Relaxed structures: Fd-3m YPt2(110) on F-43m AlSb(110)

2 cells of YPt2(110) on 3 of AlSb(110), with [001] along [1-1-2]; the film is strained by −1.1% and −1.1% in the plane and +1.1% along its normal. The learned potential PET-MAD placed the film on the substrate, for up to three pairs of terminations. DFT then relaxed up to 6 Å on each side of the interface, with the rest of the substrate held and the rest of the film rigid, and the same atoms of each slab alone.

The interface (33 Al, 40 Pt, 33 Sb and 20 Y atoms), relaxed in r2SCAN+rVV10:
126
Lattice="4.3594 6.1652 0 -8.7189 6.1652 0 0 0 50.4" pbc="T T F"
Sb -2.184 1.735 7.426
Sb -6.543 7.9 7.426
Sb -2.184 7.9 7.426
Al -0.007 0.486 8.236
Al -4.366 6.652 8.236
Al -0.007 6.652 8.236
Al -2.177 3.056 9.754
Al -6.537 9.221 9.754
Al -2.177 9.221 9.754
Sb -4.357 4.606 9.892
Sb 0.002 4.606 9.892
Sb -4.357 10.772 9.892
Sb -2.178 1.57 12.006
Sb -6.538 7.736 12.006
Sb -2.178 7.736 12.006
Al -0.001 0.021 12.052
Al -4.36 6.186 12.052
Al -0.001 6.186 12.052
Al -2.18 3.083 14.209
Al 2.18 3.083 14.209
Sb -4.359 4.624 14.209
Sb 0 4.624 14.209
Al -2.18 9.248 14.209
Sb -4.359 10.789 14.209
Al 0 0 16.388
Sb -2.18 1.541 16.388
Al -4.359 6.165 16.388
Al 0 6.165 16.388
Sb -6.539 7.707 16.388
Sb -2.18 7.707 16.388
Al -2.18 3.083 18.568
Al 2.18 3.083 18.568
Sb -4.359 4.624 18.568
Sb 0 4.624 18.568
Al -2.18 9.248 18.568
Sb -4.359 10.789 18.568
Al 0 0 20.748
Sb -2.18 1.541 20.748
Al -4.359 6.165 20.748
Al 0 6.165 20.748
Sb -6.539 7.707 20.748
Sb -2.18 7.707 20.748
Al -2.18 3.083 22.928
Al 2.18 3.083 22.928
Sb -4.359 4.624 22.928
Sb 0 4.624 22.928
Al -2.18 9.248 22.928
Sb -4.359 10.789 22.928
Al -0.024 6.267 24.994
Sb -2.148 1.522 25.082
Sb -6.495 7.711 25.092
Sb -2.266 7.67 25.054
Al -4.402 6.084 25.165
Al -8.669 6.16 25.163
Sb 0.028 4.663 27.046
Al 2.312 3.312 27.069
Al -2.13 3.079 27.229
Sb -4.419 4.462 27.346
Al -2.256 9.118 27.26
Sb -4.213 10.953 27.507
Sb -2.309 7.304 29.288
Al -0.148 5.547 29.503
Sb -6.533 8.516 29.521
Sb -1.926 1.87 29.622
Al -5.146 4.679 29.952
Al -8.431 6.358 30.01
Pt -4.688 10.171 30.622
Pt -4.462 6.925 30.823
Pt -0.052 7.744 30.794
Pt 0.012 3.499 30.915
Pt -6.762 5.549 31.721
Y -1.846 5.542 32.048
Y 1.772 5.671 31.955
Y -2.665 8.829 32.13
Pt -4.434 4.137 32.192
Pt -2.289 2.557 32.317
Pt -0.054 1.065 32.424
Y -6.188 8.641 32.523
Pt -4.365 10.987 33.505
Pt -0.15 3.426 33.621
Pt -4.736 6.385 33.598
Pt -0.162 7.986 33.57
Pt -2.369 7.112 34.819
Y -2.817 4.146 34.924
Pt 2.059 4.14 34.93
Y 2.494 7.169 34.906
Pt -0.118 5.681 34.958
Y -7.298 7.131 35.045
Pt -4.479 8.721 34.968
Y -1.772 10.221 34.963
Pt -0.161 3.341 36.288
Pt -4.521 6.423 36.288
Pt -0.164 7.968 36.288
Pt -4.523 11.05 36.288
Pt -0.164 1.031 37.654
Pt -2.343 2.573 37.65
Pt -4.524 4.113 37.654
Y -1.806 5.644 37.651
Pt -6.702 5.656 37.65
Y 1.479 5.665 37.651
Y -6.166 8.727 37.651
Y -2.88 8.747 37.651
Pt -0.169 3.337 39.024
Pt -4.528 6.42 39.024
Pt -0.156 7.975 39.028
Pt -4.516 11.057 39.028
Y -2.874 4.117 40.24
Y -7.234 7.2 40.24
Y 2.562 7.181 40.238
Y -1.798 10.263 40.238
Pt 2.019 4.105 40.324
Pt -0.153 5.656 40.326
Pt -2.34 7.187 40.324
Pt -4.513 8.739 40.326
Pt -0.001 3.577 42.02
Pt -4.36 6.66 42.02
Pt -0.335 7.729 42.028
Pt -4.694 10.811 42.028
Pt -0.16 1.031 42.645
Pt -2.345 2.562 42.646
Pt -4.519 4.114 42.645
Pt -6.704 5.645 42.646
Y -1.887 5.526 43.005
Y 1.559 5.777 43
Y -6.247 8.609 43.005
Y -2.801 8.859 43

The strained slab of Fd-3m YPt2(110) alone (40 Pt and 20 Y atoms), relaxed in r2SCAN+rVV10:
60
Lattice="4.3594 6.1652 0 -8.7189 6.1652 0 0 0 25.6" pbc="T T F"
Pt 0.049 3.66 6.812
Pt -4.31 6.742 6.812
Pt -0.372 7.689 6.81
Pt -4.732 10.771 6.81
Y -1.867 5.566 7.859
Y 1.553 5.779 7.852
Y -6.227 8.648 7.859
Y -2.806 8.861 7.852
Pt -0.155 1.039 8.016
Pt -2.329 2.588 8.016
Pt -4.514 4.122 8.017
Pt -6.689 5.67 8.015
Pt -0.183 3.293 9.401
Pt -4.544 6.376 9.401
Pt -0.104 8.027 9.4
Pt -4.464 11.109 9.4
Y -2.882 4.152 10.725
Pt 2.001 4.21 10.694
Pt -0.242 5.662 10.696
Y -7.242 7.235 10.725
Y 2.543 7.202 10.724
Pt -2.358 7.293 10.693
Pt -4.601 8.745 10.697
Y -1.816 10.284 10.724
Pt -0.146 3.348 12.07
Pt -4.505 6.431 12.07
Pt -0.148 7.975 12.07
Pt -4.508 11.058 12.07
Pt -0.148 1.038 13.436
Pt -2.328 2.581 13.432
Pt -4.508 4.121 13.436
Pt -6.687 5.663 13.432
Y -1.791 5.652 13.433
Y 1.495 5.672 13.434
Y -6.15 8.734 13.433
Y -2.865 8.755 13.434
Pt -0.153 3.345 14.807
Pt -4.513 6.427 14.807
Pt -0.141 7.982 14.81
Pt -4.5 11.065 14.81
Y -2.859 4.125 16.023
Y -7.218 7.207 16.023
Y 2.577 7.188 16.021
Y -1.782 10.271 16.021
Pt 2.035 4.112 16.107
Pt -0.138 5.663 16.108
Pt -2.325 7.195 16.107
Pt -4.497 8.746 16.108
Pt 0.015 3.585 17.802
Pt -4.344 6.668 17.802
Pt -0.319 7.736 17.81
Pt -4.679 10.819 17.81
Pt -0.144 1.039 18.428
Pt -2.329 2.57 18.428
Pt -4.504 4.121 18.428
Pt -6.689 5.652 18.428
Y -1.872 5.534 18.788
Y 1.574 5.784 18.783
Y -6.231 8.617 18.788
Y -2.785 8.867 18.783

The interface (33 Al, 40 Pt, 33 Sb and 20 Y atoms), relaxed in r2SCAN+rVV10:
126
Lattice="4.3594 6.1652 0 -8.7189 6.1652 0 0 0 50.4" pbc="T T F"
Sb -2.184 1.735 7.027
Sb -6.543 7.9 7.027
Sb -2.184 7.9 7.027
Al -0.007 0.486 7.838
Al -4.366 6.652 7.838
Al -0.007 6.652 7.838
Al -2.177 3.056 9.355
Al -6.537 9.221 9.355
Al -2.177 9.221 9.355
Sb -4.357 4.606 9.494
Sb 0.002 4.606 9.494
Sb -4.357 10.772 9.494
Sb -2.178 1.57 11.608
Sb -6.538 7.736 11.608
Sb -2.178 7.736 11.608
Al -0.001 0.021 11.653
Al -4.36 6.186 11.653
Al -0.001 6.186 11.653
Al -2.18 3.083 13.81
Al 2.18 3.083 13.81
Sb -4.359 4.624 13.81
Sb 0 4.624 13.81
Al -2.18 9.248 13.81
Sb -4.359 10.789 13.81
Al 0 0 15.99
Sb -2.18 1.541 15.99
Al -4.359 6.165 15.99
Al 0 6.165 15.99
Sb -6.539 7.707 15.99
Sb -2.18 7.707 15.99
Al -2.18 3.083 18.17
Al 2.18 3.083 18.17
Sb -4.359 4.624 18.17
Sb 0 4.624 18.17
Al -2.18 9.248 18.17
Sb -4.359 10.789 18.17
Al 0 0 20.35
Sb -2.18 1.541 20.35
Al -4.359 6.165 20.35
Al 0 6.165 20.35
Sb -6.539 7.707 20.35
Sb -2.18 7.707 20.35
Al -2.18 3.083 22.529
Al 2.18 3.083 22.529
Sb -4.359 4.624 22.529
Sb 0 4.624 22.529
Al -2.18 9.248 22.529
Sb -4.359 10.789 22.529
Al -0.089 6.221 24.64
Al -4.347 6.269 24.585
Al -8.711 6.165 24.702
Sb 2.152 7.645 24.666
Sb -6.533 7.718 24.71
Sb -2.23 7.83 24.856
Sb 0.046 4.41 26.582
Sb -4.538 4.637 26.617
Al -2.321 3.213 26.657
Al -6.454 9.147 26.974
Sb -4.37 10.942 27.006
Al -2.201 9.204 27.328
Al 0.226 5.819 28.739
Al -0.429 0.896 28.867
Sb -2.302 6.755 28.853
Sb -2.746 2.456 29.178
Al -4.816 5.144 29.198
Sb -6.389 7.803 29.508
Pt -1.934 9.182 29.866
Y -4.407 10.394 30.077
Pt 2.05 6.063 30.228
Pt 0.232 0.761 31.249
Pt -3.999 3.933 31.241
Pt -6.231 5.478 31.211
Y -0.366 7.123 31.499
Y 0.88 3.803 31.568
Y -3.736 7.127 31.604
Pt -1.826 2.469 31.736
Pt -1.882 9.354 32.696
Pt -2.036 4.873 32.753
Pt 2.504 6.224 32.861
Pt -6.433 7.576 32.93
Y -3.74 11.35 33.751
Pt 2.311 3.842 34.146
Pt 0.226 5.495 34.08
Pt -4.151 8.501 34.141
Y -4.761 5.451 34.198
Pt -1.897 7.095 34.197
Y 0.831 8.555 34.212
Y -0.267 2.271 34.261
Pt -1.901 4.783 35.55
Pt 2.404 6.18 35.526
Pt -1.974 9.405 35.464
Pt -6.229 7.841 35.645
Pt 0.236 0.865 36.879
Pt -1.945 2.405 36.875
Pt -4.124 3.947 36.879
Y 0.774 3.936 36.876
Pt -6.304 5.488 36.875
Y -3.586 7.019 36.876
Y -0.302 7.041 36.876
Y -4.661 10.123 36.876
Pt 2.392 6.228 38.161
Pt -1.967 9.31 38.161
Pt -1.976 4.668 38.309
Pt -6.336 7.751 38.309
Pt 2.401 3.939 39.547
Pt 0.227 5.495 39.549
Pt -1.959 7.022 39.547
Pt -4.133 8.578 39.549
Y 0.781 8.57 39.524
Y -3.579 11.653 39.524
Y -0.277 2.451 39.556
Y -4.636 5.534 39.556
Pt 2.44 6.288 40.815
Pt -1.919 9.37 40.815
Pt -1.74 5.008 41.306
Pt -6.099 8.09 41.306
Pt 0.291 0.92 42.031
Pt -1.909 2.474 42.031
Pt -4.068 4.003 42.031
Pt -6.268 5.557 42.031
Y 0.733 3.879 42.407
Y -3.626 6.962 42.407
Y -0.18 7.213 42.439
Y -4.539 10.296 42.439
Pt 2.218 5.983 43.4
Pt -2.141 9.065 43.4

The strained slab of Fd-3m YPt2(110) alone (40 Pt and 20 Y atoms), relaxed in r2SCAN+rVV10:
60
Lattice="4.3594 6.1652 0 -8.7189 6.1652 0 0 0 26.88" pbc="T T F"
Pt 2.208 6.026 6.924
Pt -2.15 9.106 6.924
Y -0.21 7.224 7.94
Y -4.569 10.309 7.935
Y 0.724 3.924 7.988
Y -3.634 7.006 7.99
Pt 0.269 0.943 8.294
Pt -1.936 2.489 8.299
Pt -4.094 4.021 8.294
Pt -6.292 5.576 8.299
Pt -1.767 5.018 8.999
Pt -6.123 8.108 8.995
Pt 2.42 6.288 9.496
Pt -1.946 9.375 9.496
Y -0.35 2.457 10.803
Pt 2.239 3.934 10.768
Y -4.71 5.54 10.804
Pt 0.15 5.616 10.765
Pt -2.118 7.018 10.763
Y 0.718 8.584 10.827
Pt -4.211 8.696 10.771
Y -3.642 11.665 10.826
Pt -2.003 4.681 12.057
Pt 2.367 6.23 12.134
Pt -6.364 7.761 12.056
Pt -1.992 9.312 12.134
Pt 0.187 0.859 13.486
Pt -1.993 2.399 13.482
Pt -4.172 3.941 13.486
Y 0.726 3.93 13.483
Pt -6.352 5.481 13.482
Y -3.634 7.012 13.483
Y -0.35 7.034 13.483
Y -4.71 10.117 13.483
Pt 2.344 6.221 14.768
Pt -2.016 9.304 14.768
Pt -2.025 4.662 14.916
Pt -6.384 7.745 14.916
Y 0.733 8.564 16.131
Y -3.627 11.647 16.131
Y -0.325 2.445 16.163
Pt 2.353 3.933 16.154
Y -4.684 5.528 16.163
Pt 0.179 5.489 16.156
Pt -2.007 7.016 16.154
Pt -4.181 8.572 16.156
Pt 2.392 6.281 17.422
Pt -1.968 9.364 17.422
Pt -1.788 5.001 17.913
Pt -6.147 8.084 17.913
Pt 0.243 0.914 18.638
Pt -1.957 2.468 18.638
Pt -4.117 3.997 18.638
Pt -6.316 5.551 18.638
Y 0.685 3.873 19.014
Y -3.674 6.956 19.014
Y -0.228 7.207 19.046
Y -4.587 10.29 19.046
Pt 2.17 5.976 20.007
Pt -2.189 9.059 20.007

The interface (33 Al, 40 Pt, 33 Sb and 20 Y atoms), relaxed in r2SCAN+rVV10:
126
Lattice="4.3594 6.1652 0 -8.7189 6.1652 0 0 0 50.4" pbc="T T F"
Sb -2.184 1.735 7.111
Sb -6.543 7.9 7.111
Sb -2.184 7.9 7.111
Al -0.007 0.486 7.921
Al -4.366 6.652 7.921
Al -0.007 6.652 7.921
Al -2.177 3.056 9.438
Al -6.537 9.221 9.438
Al -2.177 9.221 9.438
Sb -4.357 4.606 9.577
Sb 0.002 4.606 9.577
Sb -4.357 10.772 9.577
Al -0.001 0.021 11.736
Sb -2.178 1.57 11.691
Al -4.36 6.186 11.736
Al -0.001 6.186 11.736
Sb -6.538 7.736 11.691
Sb -2.178 7.736 11.691
Al -2.18 3.083 13.894
Al 2.18 3.083 13.894
Sb -4.359 4.624 13.894
Sb 0 4.624 13.894
Al -2.18 9.248 13.894
Sb -4.359 10.789 13.894
Al 0 0 16.073
Sb -2.18 1.541 16.073
Al -4.359 6.165 16.073
Al 0 6.165 16.073
Sb -6.539 7.707 16.073
Sb -2.18 7.707 16.073
Al -2.18 3.083 18.253
Al 2.18 3.083 18.253
Sb -4.359 4.624 18.253
Sb 0 4.624 18.253
Al -2.18 9.248 18.253
Sb -4.359 10.789 18.253
Al 0 0 20.433
Sb -2.18 1.541 20.433
Al -4.359 6.165 20.433
Al 0 6.165 20.433
Sb -6.539 7.707 20.433
Sb -2.18 7.707 20.433
Al -2.18 3.083 22.613
Al 2.18 3.083 22.613
Sb -4.359 4.624 22.613
Sb 0 4.624 22.613
Al -2.18 9.248 22.613
Sb -4.359 10.789 22.613
Al -0.011 0.061 24.724
Sb -2.163 7.633 24.712
Sb -6.53 7.715 24.788
Sb 2.141 7.706 24.751
Al -4.372 6.13 24.878
Al 0.006 6.088 24.876
Al -2.153 9.267 26.767
Sb -4.33 10.771 26.807
Al -2.191 3.147 26.855
Al 2.147 3.172 26.898
Sb -4.386 4.647 27.171
Sb -0.038 4.679 27.19
Sb -2.343 7.613 28.814
Sb 2.152 7.564 28.83
Al -8.596 6.169 28.912
Sb -6.353 7.81 29.081
Al -0.149 6.245 29.572
Al -4.258 5.867 29.709
Y -2.541 3.121 31.332
Pt -2.165 6.026 31.339
Y -1.728 9.162 31.339
Pt 0.132 4.619 31.425
Y 2.654 5.984 31.374
Pt -6.492 9.188 31.389
Y -7.132 6.276 31.543
Pt -4.262 7.735 31.555
Pt -4.529 5.138 32.194
Pt 0 7.118 32.428
Pt -0.022 2.333 32.624
Pt -4.346 10.135 32.592
Pt 2.187 7.611 33.937
Pt -4.262 3.118 33.998
Pt -6.491 4.599 33.985
Y -1.68 4.689 34.015
Y -2.694 7.752 34.045
Y 1.614 4.635 34.121
Pt -8.634 6.209 34.053
Y -5.914 7.738 34.068
Pt -4.318 5.484 35.235
Pt -0.012 6.949 35.297
Pt -0.076 2.338 35.363
Pt -4.321 10.063 35.358
Y -2.721 3.131 36.686
Pt 2.175 3.122 36.685
Pt -0.005 4.662 36.689
Y -7.081 6.214 36.686
Pt -2.184 6.205 36.685
Y 2.712 6.193 36.685
Pt -4.365 7.745 36.689
Y -1.648 9.276 36.685
Pt -0.003 2.349 38.05
Pt -4.362 5.431 38.05
Pt -0.005 6.976 38.05
Pt -4.365 10.058 38.05
Pt -0.02 0.038 39.403
Pt -2.188 1.595 39.403
Pt -4.379 3.12 39.403
Y -1.658 4.638 39.41
Pt -6.548 4.678 39.403
Y 1.645 4.688 39.409
Y -6.018 7.721 39.41
Y -2.714 7.771 39.409
Pt 0.017 2.376 40.702
Pt -4.342 5.459 40.702
Pt -0.023 6.944 40.697
Pt -4.382 10.026 40.697
Pt 2.175 3.129 42.059
Pt -0.011 4.663 42.057
Pt -2.184 6.212 42.059
Pt -4.37 7.745 42.057
Y -2.651 3.242 42.354
Y 2.634 6.092 42.351
Y -7.01 6.325 42.354
Y -1.725 9.174 42.351
Pt -0.205 2.08 43.306
Pt -4.564 5.163 43.306
Pt 0.185 7.257 43.3
Pt -4.175 10.34 43.3

The strained slab of Fd-3m YPt2(110) alone (40 Pt and 20 Y atoms), relaxed in r2SCAN+rVV10:
60
Lattice="4.3594 6.1652 0 -8.7189 6.1652 0 0 0 25.6" pbc="T T F"
Y -2.621 3.263 6.864
Y 2.65 6.093 6.866
Y -6.981 6.346 6.866
Y -1.71 9.176 6.865
Pt 2.196 3.161 7.11
Pt -0.008 4.668 7.11
Pt -2.163 6.244 7.11
Pt -4.368 7.75 7.11
Pt -0.113 2.146 7.854
Pt -4.472 5.227 7.853
Pt 0.18 7.185 7.852
Pt -4.179 10.265 7.854
Pt -2.239 1.855 9.488
Pt -6.598 4.938 9.488
Pt 4.104 6.203 9.489
Pt -0.255 9.285 9.489
Y -1.664 4.739 9.57
Y 1.577 4.698 9.571
Y -6.022 7.822 9.571
Y -2.782 7.78 9.571
Pt 0.033 2.365 10.781
Pt -4.327 5.448 10.78
Pt 0.023 6.971 10.78
Pt -4.336 10.055 10.781
Y -2.702 3.147 12.171
Pt 2.195 3.137 12.17
Pt 0.014 4.678 12.174
Y -7.061 6.229 12.171
Pt -2.165 6.22 12.17
Y 2.732 6.208 12.171
Pt -4.345 7.76 12.174
Y -1.628 9.291 12.171
Pt 0.017 2.364 13.535
Pt -4.342 5.447 13.535
Pt 0.015 6.991 13.535
Pt -4.345 10.073 13.535
Pt 0 0.053 14.888
Pt -2.168 1.61 14.888
Pt -4.359 3.136 14.888
Pt -6.528 4.693 14.888
Y -1.639 4.654 14.895
Y 1.665 4.704 14.894
Y -5.998 7.736 14.895
Y -2.694 7.786 14.894
Pt 0.037 2.391 16.188
Pt -4.322 5.474 16.188
Pt -0.003 6.959 16.182
Pt -4.363 10.041 16.182
Pt 2.195 3.144 17.544
Pt 0.009 4.678 17.543
Pt -2.165 6.227 17.544
Pt -4.351 7.76 17.543
Y -2.631 3.257 17.839
Y 2.654 6.107 17.836
Y -6.991 6.34 17.839
Y -1.706 9.189 17.836
Pt -0.185 2.096 18.791
Pt -4.545 5.178 18.791
Pt 0.204 7.272 18.786
Pt -4.155 10.355 18.786
